Relaxed structures from a DFT study of the Ti-terminated rock-salt TiN(111) / L12 Al3Sc(111) junction

They can include metastable forms and reference structures, such as a clean host or a free molecule. Learned potentials proposed many of the starting structures, and made any amorphous part.

The stack (15 Al, 16 N, 5 Sc and 20 Ti atoms), relaxed in r2SCAN under constraints:
56
Lattice="5.8823 0 0 -2.9411 5.0942 0 0 0 35" pbc="T T F"
Ti 0 0 6.5
Ti 2.941 0 6.5
Ti -1.471 2.547 6.5
Ti 1.471 2.547 6.5
N 1.471 0.849 7.736
N 4.412 0.849 7.736
N 0 3.396 7.736
N 2.941 3.396 7.736
Ti 0 1.698 8.971
Ti 2.941 1.698 8.971
Ti -1.471 4.245 8.971
Ti 1.471 4.245 8.971
N 0 0 10.207
N 2.941 0 10.207
N -1.471 2.547 10.207
N 1.471 2.547 10.207
Ti 4.412 0.849 11.452
Ti 1.471 0.852 11.456
Ti 0.002 3.395 11.456
Ti 2.939 3.395 11.456
N 0 1.698 12.694
N 2.942 1.698 12.694
N -1.47 4.245 12.696
N 1.471 4.245 12.694
Ti -1.47 2.547 13.946
Ti 1.471 2.547 13.938
Ti -2.941 5.094 13.946
Ti 0 5.094 13.945
N 1.471 0.84 15.18
N 4.413 0.849 15.177
N -0.008 3.401 15.181
N 2.95 3.401 15.18
Ti -0.003 1.696 16.324
Ti 2.947 1.696 16.323
Ti 1.472 4.251 16.324
Ti -1.469 4.246 16.417
Al 2.998 0.032 18.607
Al 5.829 0.032 18.609
Al 4.413 2.484 18.608
Sc 1.472 2.547 18.79
Al -0.022 1.682 21.05
Al 2.971 1.681 21.048
Sc -1.467 4.244 21.028
Al 1.474 4.275 21.05
Al 1.474 0.844 23.41
Sc 4.416 0.848 23.391
Al 0 3.396 23.409
Al 2.948 3.396 23.41
Al -1.466 2.545 25.767
Sc 1.475 2.545 25.767
Al -2.937 5.092 25.767
Al 0.004 5.092 25.767
Al 0.004 1.696 28.11
Al 2.945 1.696 28.11
Sc -1.466 4.243 28.11
Al 1.475 4.243 28.11

The stack (15 Al, 16 N, 5 Sc and 20 Ti atoms), relaxed in r2SCAN under constraints:
56
Lattice="5.8823 0 0 -2.9411 5.0942 0 0 0 35" pbc="T T F"
Ti 0 0 6.5
Ti 2.941 0 6.5
Ti -1.471 2.547 6.5
Ti 1.471 2.547 6.5
N 1.471 0.849 7.736
N 4.412 0.849 7.736
N 0 3.396 7.736
N 2.941 3.396 7.736
Ti 0 1.698 8.971
Ti 2.941 1.698 8.971
Ti -1.471 4.245 8.971
Ti 1.471 4.245 8.971
N 0 0 10.207
N 2.941 0 10.207
N -1.471 2.547 10.207
N 1.471 2.547 10.207
Ti 1.472 0.848 11.455
Ti 4.41 0.848 11.455
Ti 0 3.398 11.456
Ti 2.941 3.396 11.452
N 0 1.698 12.692
N 2.941 1.699 12.693
N -1.471 4.245 12.693
N 1.472 4.245 12.693
Ti 0 0.001 13.945
Ti 2.941 0 13.94
Ti -1.469 2.546 13.945
Ti 1.469 2.546 13.946
N 1.464 0.853 15.182
N 4.42 0.853 15.182
N 0.001 3.388 15.182
N 2.942 3.396 15.174
Ti 2.942 1.702 16.316
Ti -1.473 4.244 16.316
Ti 1.475 4.244 16.317
Ti 0.001 1.699 16.414
Al 1.498 2.564 18.607
Al 4.385 2.564 18.608
Al 2.942 5.064 18.608
Sc 2.943 0.002 18.838
Al 1.45 0.864 21.099
Al 4.43 0.863 21.101
Al -0.001 3.376 21.102
Sc 2.94 3.4 21.078
Sc -0.001 1.701 23.445
Al 2.941 1.703 23.45
Al -1.472 4.248 23.451
Al 1.471 4.248 23.45
Al 0 0.003 25.814
Sc 2.941 0.003 25.814
Al -1.471 2.551 25.814
Al 1.47 2.551 25.814
Al 1.47 0.853 28.157
Al 4.412 0.853 28.157
Al 0 3.4 28.157
Sc 2.941 3.4 28.157

The stack (15 Al, 16 N, 5 Sc and 20 Ti atoms), relaxed in r2SCAN under constraints:
56
Lattice="5.8823 0 0 -2.9411 5.0942 0 0 0 35" pbc="T T F"
Ti 0 0 6.5
Ti 2.941 0 6.5
Ti -1.471 2.547 6.5
Ti 1.471 2.547 6.5
N 1.471 0.849 7.736
N 4.412 0.849 7.736
N 0 3.396 7.736
N 2.941 3.396 7.736
Ti 0 1.698 8.971
Ti 2.941 1.698 8.971
Ti -1.471 4.245 8.971
Ti 1.471 4.245 8.971
N 0 0 10.207
N 2.941 0 10.207
N -1.471 2.547 10.207
N 1.471 2.547 10.207
Ti 1.469 0.848 11.452
Ti 4.414 0.848 11.452
Ti 0 3.396 11.452
Ti 2.941 3.399 11.452
N 0 1.699 12.693
N 2.942 1.698 12.691
N -1.469 4.245 12.694
N 1.47 4.245 12.693
Ti 0 0 13.939
Ti 2.941 0.006 13.957
Ti 1.476 2.544 13.957
Ti 4.407 2.544 13.957
N 1.479 0.853 15.172
N 4.405 0.853 15.172
N 0.001 3.396 15.168
N 2.942 3.388 15.172
Ti 0.001 1.687 16.318
Ti -1.479 4.251 16.318
Ti 1.482 4.252 16.319
Ti 2.943 1.699 16.431
Al 1.415 0.817 18.649
Al 4.469 0.818 18.65
Al 2.943 3.461 18.65
Sc 0.002 3.397 18.801
Al 0 1.672 21.069
Sc 2.941 1.699 21.061
Al -1.494 4.26 21.067
Al 1.493 4.259 21.069
Sc -0.001 0.001 23.411
Al 2.941 0.004 23.434
Al 1.472 2.547 23.434
Al 4.408 2.547 23.435
Al 1.469 0.851 25.79
Al 4.41 0.851 25.79
Sc -0.001 3.398 25.79
Al 2.94 3.398 25.79
Al -0.001 1.7 28.133
Sc 2.94 1.7 28.133
Al -1.472 4.247 28.133
Al 1.469 4.247 28.133

The stack (15 Al, 16 N, 5 Sc and 20 Ti atoms), relaxed in r2SCAN under constraints:
56
Lattice="5.8823 0 0 -2.9411 5.0942 0 0 0 35" pbc="T T F"
Ti 0 0 6.5
Ti 2.941 0 6.5
Ti -1.471 2.547 6.5
Ti 1.471 2.547 6.5
N 1.471 0.849 7.736
N 4.412 0.849 7.736
N 0 3.396 7.736
N 2.941 3.396 7.736
Ti 0 1.698 8.971
Ti 2.941 1.698 8.971
Ti -1.471 4.245 8.971
Ti 1.471 4.245 8.971
N 0 0 10.207
N 2.941 0 10.207
N -1.471 2.547 10.207
N 1.471 2.547 10.207
Ti 4.412 0.849 11.449
Ti 1.47 0.852 11.453
Ti 0.003 3.395 11.452
Ti 2.938 3.395 11.452
N -0.001 1.697 12.691
N 2.943 1.697 12.691
N -1.47 4.245 12.689
N 1.471 4.247 12.691
Ti 1.471 2.547 13.944
Ti -1.47 2.553 13.955
Ti -2.936 5.091 13.955
Ti -0.005 5.091 13.956
N 1.471 0.841 15.171
N 4.413 0.849 15.169
N -0.006 3.4 15.172
N 2.949 3.4 15.172
Ti 0.011 1.704 16.31
Ti 2.932 1.704 16.31
Ti 1.472 4.234 16.309
Ti -1.469 4.245 16.434
Al 1.473 0.885 18.652
Al 0.035 3.376 18.652
Al 2.911 3.377 18.651
Sc 4.413 0.848 18.849
Sc 1.474 2.544 21.111
Al -1.467 2.564 21.124
Al -2.921 5.082 21.12
Al -0.012 5.083 21.122
Al 0.003 1.695 23.477
Al 2.945 1.695 23.476
Sc -1.466 4.243 23.468
Al 1.474 4.243 23.476
Al 1.474 0.846 25.84
Sc 4.415 0.846 25.84
Al 0.003 3.394 25.84
Al 2.944 3.394 25.84
Al -1.467 2.545 28.182
Sc 1.474 2.545 28.182
Al -2.938 5.092 28.182
Al 0.003 5.092 28.182

The stack (15 Al, 16 N, 5 Sc and 20 Ti atoms, net moment 4.2 μB), relaxed in r2SCAN under constraints:
56
Lattice="5.8823 0 0 -2.9411 5.0942 0 0 0 35" pbc="T T F"
Ti 0 0 6.5
Ti 2.941 0 6.5
Ti -1.471 2.547 6.5
Ti 1.471 2.547 6.5
N 1.471 0.849 7.736
N 4.412 0.849 7.736
N 0 3.396 7.736
N 2.941 3.396 7.736
Ti 0 1.698 8.971
Ti 2.941 1.698 8.971
Ti -1.471 4.245 8.971
Ti 1.471 4.245 8.971
N 0 0 10.207
N 2.941 0 10.207
N -1.471 2.547 10.207
N 1.471 2.547 10.207
Ti 4.412 0.849 11.449
Ti 1.471 0.851 11.452
Ti 0.002 3.395 11.452
Ti 2.939 3.395 11.452
N 0 1.698 12.696
N 2.941 1.698 12.696
N -1.47 4.245 12.697
N 1.471 4.245 12.696
Ti 0.001 0 13.947
Ti 2.941 0 13.947
Ti -1.47 2.547 13.947
Ti 1.471 2.547 13.939
N 1.471 0.839 15.18
N 4.412 0.849 15.176
N -0.008 3.401 15.18
N 2.95 3.401 15.18
Ti -0.004 1.696 16.326
Ti 2.947 1.696 16.325
Ti 1.472 4.251 16.325
Ti -1.47 4.246 16.416
Al 2.997 0.032 18.608
Al 5.829 0.031 18.609
Al 4.413 2.484 18.609
Sc 1.472 2.547 18.792
Al 2.97 1.682 21.049
Sc -1.467 4.244 21.029
Al -0.022 1.683 21.051
Al 1.474 4.274 21.052
Al 1.474 0.844 23.41
Sc 4.415 0.848 23.392
Al 0 3.396 23.41
Al 2.948 3.396 23.411
Al -1.466 2.545 25.767
Sc 1.475 2.545 25.767
Al -2.937 5.092 25.767
Al 0.004 5.092 25.767
Al 0.004 1.696 28.11
Al 2.945 1.696 28.11
Sc -1.466 4.243 28.11
Al 1.475 4.243 28.11

The stack (15 Al, 16 N, 5 Sc and 20 Ti atoms, net moment 4.2 μB), relaxed in r2SCAN under constraints:
56
Lattice="5.8823 0 0 -2.9411 5.0942 0 0 0 35" pbc="T T F"
Ti 0 0 6.5
Ti 2.941 0 6.5
Ti -1.471 2.547 6.5
Ti 1.471 2.547 6.5
N 1.471 0.849 7.736
N 4.412 0.849 7.736
N 0 3.396 7.736
N 2.941 3.396 7.736
Ti 0 1.698 8.971
Ti 2.941 1.698 8.971
Ti -1.471 4.245 8.971
Ti 1.471 4.245 8.971
N 0 0 10.207
N 2.941 0 10.207
N -1.471 2.547 10.207
N 1.471 2.547 10.207
Ti 2.941 3.396 11.449
Ti 1.472 0.848 11.452
Ti 4.41 0.848 11.451
Ti 0 3.398 11.452
N 0 1.698 12.694
N 2.941 1.698 12.694
N -1.471 4.245 12.694
N 1.471 4.245 12.694
Ti 0 0.002 13.946
Ti 2.942 0 13.942
Ti -1.469 2.546 13.946
Ti 1.469 2.546 13.947
N 1.464 0.853 15.182
N 4.42 0.853 15.182
N 0.001 3.388 15.181
N 2.942 3.396 15.172
Ti 2.942 1.702 16.317
Ti -1.473 4.243 16.317
Ti 1.475 4.243 16.318
Ti 0.001 1.698 16.414
Al 1.5 2.564 18.608
Al 4.384 2.565 18.609
Al 2.942 5.063 18.609
Sc 2.942 0.002 18.839
Al 1.451 0.863 21.101
Al 4.429 0.862 21.103
Al -0.001 3.377 21.105
Sc 2.94 3.4 21.079
Sc -0.001 1.701 23.446
Al 2.94 1.702 23.451
Al -1.472 4.248 23.452
Al 1.471 4.248 23.451
Al 0 0.003 25.814
Sc 2.941 0.003 25.814
Al -1.471 2.551 25.814
Al 1.47 2.551 25.814
Al 1.47 0.853 28.157
Al 4.412 0.853 28.157
Al 0 3.4 28.157
Sc 2.941 3.4 28.157

One of the parted halves (16 N and 20 Ti atoms), relaxed in r2SCAN with the first 16 atoms held:
36
Lattice="5.8823 0 0 -2.9411 5.0942 0 0 0 35" pbc="T T F"
Ti 0 0 6.5
Ti 2.941 0 6.5
Ti -1.471 2.547 6.5
Ti 1.471 2.547 6.5
N 1.471 0.849 7.736
N 4.412 0.849 7.736
N 0 3.396 7.736
N 2.941 3.396 7.736
Ti 0 1.698 8.971
Ti 2.941 1.698 8.971
Ti -1.471 4.245 8.971
Ti 1.471 4.245 8.971
N 0 0 10.207
N 2.941 0 10.207
N -1.471 2.547 10.207
N 1.471 2.547 10.207
Ti 1.47 0.849 11.45
Ti 4.412 0.849 11.451
Ti 0 3.396 11.45
Ti 2.941 3.396 11.45
N 0 1.698 12.688
N 2.942 1.698 12.688
N -1.47 4.245 12.688
N 1.471 4.245 12.688
Ti 0 0 13.95
Ti -1.47 2.547 13.95
Ti 1.471 2.547 13.95
Ti 0 5.094 13.951
N 1.471 0.849 15.184
N 4.412 0.849 15.184
N 0.001 3.396 15.184
N 2.942 3.396 15.184
Ti 0.001 1.698 16.315
Ti 2.942 1.699 16.314
Ti -1.469 4.246 16.315
Ti 1.472 4.246 16.315

One of the parted halves (16 N and 20 Ti atoms, net moment 7.7 μB), relaxed in r2SCAN with the first 16 atoms held:
36
Lattice="5.8823 0 0 -2.9411 5.0942 0 0 0 35" pbc="T T F"
Ti 0 0 6.5
Ti 2.941 0 6.5
Ti -1.471 2.547 6.5
Ti 1.471 2.547 6.5
N 1.471 0.849 7.736
N 4.412 0.849 7.736
N 0 3.396 7.736
N 2.941 3.396 7.736
Ti 0 1.698 8.971
Ti 2.941 1.698 8.971
Ti -1.471 4.245 8.971
Ti 1.471 4.245 8.971
N 0 0 10.207
N 2.941 0 10.207
N -1.471 2.547 10.207
N 1.471 2.547 10.207
Ti 1.471 0.849 11.447
Ti 4.412 0.849 11.448
Ti 0 3.396 11.448
Ti 2.941 3.396 11.447
N 0 1.698 12.692
N 2.942 1.698 12.692
N -1.47 4.245 12.692
N 1.471 4.245 12.692
Ti 2.942 0 13.944
Ti -1.47 2.547 13.945
Ti 1.471 2.546 13.944
Ti -2.94 5.094 13.944
N 1.472 0.849 15.179
N 4.413 0.849 15.179
N 0.001 3.396 15.179
N 2.942 3.396 15.179
Ti 0.001 1.698 16.326
Ti 2.943 1.698 16.327
Ti -1.469 4.245 16.326
Ti 1.473 4.245 16.327

One of the parted halves (15 Al and 5 Sc atoms), relaxed in r2SCAN with the first 8 atoms held:
20
Lattice="5.8823 0 0 -2.9411 5.0942 0 0 0 35" pbc="T T F"
Al -1.466 2.545 25.767
Sc 1.475 2.545 25.767
Al -2.937 5.092 25.767
Al 0.004 5.092 25.767
Al 0.004 1.696 28.11
Al 2.945 1.696 28.11
Sc -1.466 4.243 28.11
Al 1.475 4.243 28.11
Al 2.985 0.024 18.6
Al 5.845 0.02 18.598
Al 4.41 2.502 18.602
Sc 1.472 2.547 18.748
Al -0.023 1.682 21.027
Al 2.973 1.681 21.024
Al 1.476 4.277 21.028
Sc -1.465 4.245 21.064
Sc 4.416 0.848 23.403
Al 1.475 0.852 23.405
Al 0.008 3.393 23.405
Al 2.942 3.393 23.405
